Relaxed structures: Fm-3m NaF(100) on Pm-3m Ca3PN(100)

4 cells of NaF(100) on 2 of Ca3PN(100), with [001] along [001]; the film is strained by +3.3% and +3.3% in the plane and −1.0% along its normal. The learned potential PET-MAD placed the film on the substrate, for up to three pairs of terminations. DFT then relaxed up to 6 Å on each side of the interface, with the rest of the substrate held and the rest of the film rigid, and the same atoms of each slab alone.

The interface (30 Ca, 32 F, 10 N, 32 Na and 10 P atoms), relaxed in r2SCAN+rVV10:
114
Lattice="0 4.6974 0 -9.3948 0 0 0 0 56" pbc="T T F"
Ca -3.041 4.697 7.268
N -2.438 2.343 7.362
Ca -0.342 2.348 7.731
P -9.216 0.001 9.539
Ca -6.713 2.347 9.553
Ca -3.012 2.346 9.558
P -4.734 4.694 9.841
Ca -0.01 2.345 11.646
N -7.024 2.346 11.817
Ca -7.08 4.695 11.843
Ca -2.278 4.695 11.824
N -2.355 2.347 11.862
Ca -4.696 2.343 12.127
P -4.697 0 14.198
P 0 0 14.198
Ca -7.046 2.349 14.198
Ca -2.349 2.349 14.198
Ca -7.046 0 16.547
Ca -2.349 0 16.547
N -7.046 2.349 16.547
Ca -4.697 2.349 16.547
N -2.349 2.349 16.547
Ca 0 2.349 16.547
P -4.697 0 18.895
P 0 0 18.895
Ca -7.046 2.349 18.895
Ca -2.349 2.349 18.895
Ca -7.046 0 21.244
Ca -2.349 0 21.244
N -7.046 2.349 21.244
Ca -4.697 2.349 21.244
N -2.349 2.349 21.244
Ca 0 2.349 21.244
P -4.697 0 23.593
P 0 0 23.593
Ca -7.046 2.349 23.593
Ca -2.349 2.349 23.593
Ca -0.01 2.349 25.684
Ca -7.02 0 25.93
N -7.052 2.349 25.94
Ca -2.379 0 25.962
N -2.336 2.349 25.995
Ca -4.712 2.349 26.184
P -0.03 0 27.95
Ca -7.664 2.349 28.23
Ca -2.01 2.349 28.25
P -4.51 0 28.372
Ca -4.961 2.349 30.196
Ca -7.587 0 30.413
N -7.085 2.349 30.42
F -4.714 2.349 32.609
Na -7.48 2.349 32.717
F -7.463 0 32.79
Na -4.911 0 32.827
Na -0.402 0 32.943
Na -2.525 2.349 32.923
F -2.641 0 32.95
F -0.348 2.349 32.998
Na -7.359 0 35.08
F -5.016 0 35.075
F -7.3 2.349 35.079
Na -4.984 2.349 35.063
Na -2.648 0 35.168
F -0.296 0 35.187
F -2.664 2.349 35.176
Na -0.277 2.349 35.182
F -7.338 0.001 37.382
Na -5.005 0 37.373
F -2.657 0 37.416
Na -0.293 0.001 37.415
Na -7.329 2.349 37.372
F -4.998 2.349 37.375
Na -2.653 2.349 37.408
F -0.287 2.349 37.421
Na -7.344 0 39.66
F -4.995 0 39.66
Na -2.646 0 39.66
F -0.298 0 39.66
F -7.344 2.349 39.66
Na -4.995 2.349 39.66
F -2.646 2.349 39.66
Na -0.298 2.349 39.66
F -7.344 0 41.911
Na -4.995 0 41.911
F -2.646 0 41.911
Na -0.298 0 41.911
Na -7.344 2.349 41.911
F -4.995 2.349 41.911
Na -2.646 2.349 41.911
F -0.298 2.349 41.911
Na -7.344 0 44.161
F -4.995 0 44.161
Na -2.646 0 44.161
F -0.298 0 44.161
F -7.344 2.349 44.161
Na -4.995 2.349 44.161
F -2.646 2.349 44.161
Na -0.298 2.349 44.161
F -7.339 0.004 46.427
Na -4.989 0.005 46.43
F -2.642 0.004 46.427
Na -0.291 0.005 46.43
Na -7.337 2.353 46.43
F -4.99 2.352 46.427
Na -2.64 2.353 46.43
F -0.293 2.352 46.427
Na -7.344 0 48.682
F -4.995 0 48.712
Na -2.647 0 48.682
F -0.297 0 48.712
F -7.344 2.349 48.712
Na -4.995 2.349 48.682
F -2.646 2.349 48.712
Na -0.298 2.349 48.682

The strained slab of Fm-3m NaF(100) alone (32 F and 32 Na atoms), relaxed in r2SCAN+rVV10:
64
Lattice="0 4.6974 0 -9.3948 0 0 0 0 30.24" pbc="T T F"
Na -7.344 2.345 7.217
F -4.995 2.344 7.185
Na -2.646 2.345 7.21
F -0.297 2.344 7.184
F -7.343 4.694 7.186
Na -4.995 4.693 7.215
F -2.644 4.692 7.183
Na -0.297 4.693 7.213
F -7.343 2.343 9.474
Na -4.999 2.343 9.468
F -2.649 2.34 9.47
Na -0.302 2.342 9.468
Na -7.349 4.694 9.469
F -4.996 4.69 9.473
Na -2.65 4.69 9.468
F -0.297 4.69 9.472
Na -7.342 2.346 11.736
F -4.993 2.346 11.739
Na -2.643 2.346 11.739
F -0.298 2.345 11.737
F -7.343 4.694 11.74
Na -4.993 4.693 11.737
F -2.644 4.692 11.738
Na -0.296 4.692 11.739
F -7.344 2.347 14.005
Na -4.996 2.347 14.005
F -2.647 2.347 14.005
Na -0.298 2.347 14.005
Na -7.344 4.696 14.005
F -4.996 4.696 14.005
Na -2.647 4.696 14.005
F -0.298 4.696 14.005
Na -7.344 2.347 16.256
F -4.996 2.347 16.256
Na -2.647 2.347 16.256
F -0.298 2.347 16.256
F -7.344 4.696 16.256
Na -4.996 4.696 16.256
F -2.647 4.696 16.256
Na -0.298 4.696 16.256
F -7.344 2.347 18.506
Na -4.996 2.347 18.506
F -2.647 2.347 18.506
Na -0.298 2.347 18.506
Na -7.344 4.696 18.506
F -4.996 4.696 18.506
Na -2.647 4.696 18.506
F -0.298 4.696 18.506
F -7.34 0.001 20.772
Na -4.989 0.002 20.775
F -2.642 0.001 20.772
Na -0.292 0.002 20.775
Na -7.338 2.351 20.775
F -4.991 2.35 20.772
Na -2.641 2.351 20.775
F -0.293 2.35 20.772
Na -4.996 2.346 23.027
Na -0.299 2.346 23.027
Na -7.345 4.695 23.027
Na -2.647 4.695 23.027
F -7.344 2.346 23.057
F -2.647 2.346 23.057
F -4.995 4.695 23.057
F -0.298 4.695 23.057

The interface (30 Ca, 32 F, 10 N, 32 Na and 10 P atoms), relaxed in r2SCAN+rVV10:
114
Lattice="0 4.6974 0 -9.3948 0 0 0 0 56" pbc="T T F"
Ca -1.992 2.349 7.258
P -0.387 4.691 7.622
Ca -7.16 4.694 8.901
Ca -9.29 2.343 9.378
N -6.971 2.348 9.548
N -2.506 2.345 9.513
Ca -2.227 4.695 9.779
Ca -4.748 2.348 10.11
Ca -7.264 2.348 11.856
P -4.595 0.002 12.032
Ca -2.212 2.346 11.954
P -0.056 0.003 12.06
Ca -7.046 0 14.258
Ca -2.349 0 14.258
N -7.046 2.349 14.258
Ca -4.697 2.349 14.258
N -2.349 2.349 14.258
Ca 0 2.349 14.258
P -4.697 0 16.607
P 0 0 16.607
Ca -7.046 2.349 16.607
Ca -2.349 2.349 16.607
Ca -7.046 0 18.956
Ca -2.349 0 18.956
N -7.046 2.349 18.956
Ca -4.697 2.349 18.956
N -2.349 2.349 18.956
Ca 0 2.349 18.956
P -4.697 0 21.304
P 0 0 21.304
Ca -7.046 2.349 21.304
Ca -2.349 2.349 21.304
Ca -7.046 0 23.653
Ca -2.349 0 23.653
N -7.046 2.349 23.653
Ca -4.697 2.349 23.653
N -2.349 2.349 23.653
Ca 0 2.349 23.653
P -9.291 4.697 25.94
P -4.735 4.696 25.907
Ca -6.905 2.344 25.969
Ca -2.579 2.351 26.026
Ca -0.042 2.349 27.853
Ca -6.897 4.691 28.168
N -2.288 2.352 28.307
N -7.193 2.344 28.447
Ca -4.618 2.359 28.63
Ca -2.508 0.006 28.705
P -5.012 0.009 30.279
Ca -6.781 2.307 30.778
F -8.22 1.31 32.473
Na -3.452 3.477 32.617
Na -1.207 1.24 32.81
F -1.142 3.587 32.878
Na -5.554 0.822 33.012
F -6.157 3.145 32.956
Na -8.354 3.683 33.005
F -3.381 1.207 33.092
F -1.083 1.182 35.149
Na -1.24 3.53 35.142
F -5.896 1.037 35.2
Na -8.198 1.205 35.177
Na -3.466 1.152 35.23
Na -5.863 3.383 35.188
F -8.246 3.543 35.186
F -3.556 3.506 35.174
F -8.216 1.158 37.446
Na -1.157 1.155 37.436
Na -8.234 3.507 37.445
Na -3.531 3.493 37.446
F -1.186 3.504 37.433
Na -5.872 1.108 37.455
F -3.513 1.144 37.461
F -5.88 3.457 37.451
Na -8.223 1.141 39.712
F -5.875 1.141 39.712
Na -3.526 1.141 39.712
F -1.177 1.141 39.712
F -8.223 3.49 39.712
Na -5.875 3.49 39.712
F -3.526 3.49 39.712
Na -1.177 3.49 39.712
F -8.223 1.141 41.962
Na -5.875 1.141 41.962
F -3.526 1.141 41.962
Na -1.177 1.141 41.962
Na -8.223 3.49 41.962
F -5.875 3.49 41.962
Na -3.526 3.49 41.962
F -1.177 3.49 41.962
Na -8.223 1.141 44.212
F -5.875 1.141 44.212
Na -3.526 1.141 44.212
F -1.177 1.141 44.212
F -8.223 3.49 44.212
Na -5.875 3.49 44.212
F -3.526 3.49 44.212
Na -1.177 3.49 44.212
F -8.219 1.144 46.478
Na -5.868 1.145 46.481
F -3.521 1.144 46.478
Na -1.171 1.145 46.481
Na -8.217 3.494 46.481
F -5.87 3.493 46.478
Na -3.52 3.494 46.481
F -1.173 3.493 46.478
Na -8.224 1.14 48.733
Na -3.526 1.14 48.733
Na -5.875 3.489 48.733
Na -1.178 3.489 48.733
F -5.874 1.141 48.763
F -1.177 1.141 48.763
F -8.223 3.489 48.763
F -3.526 3.489 48.763
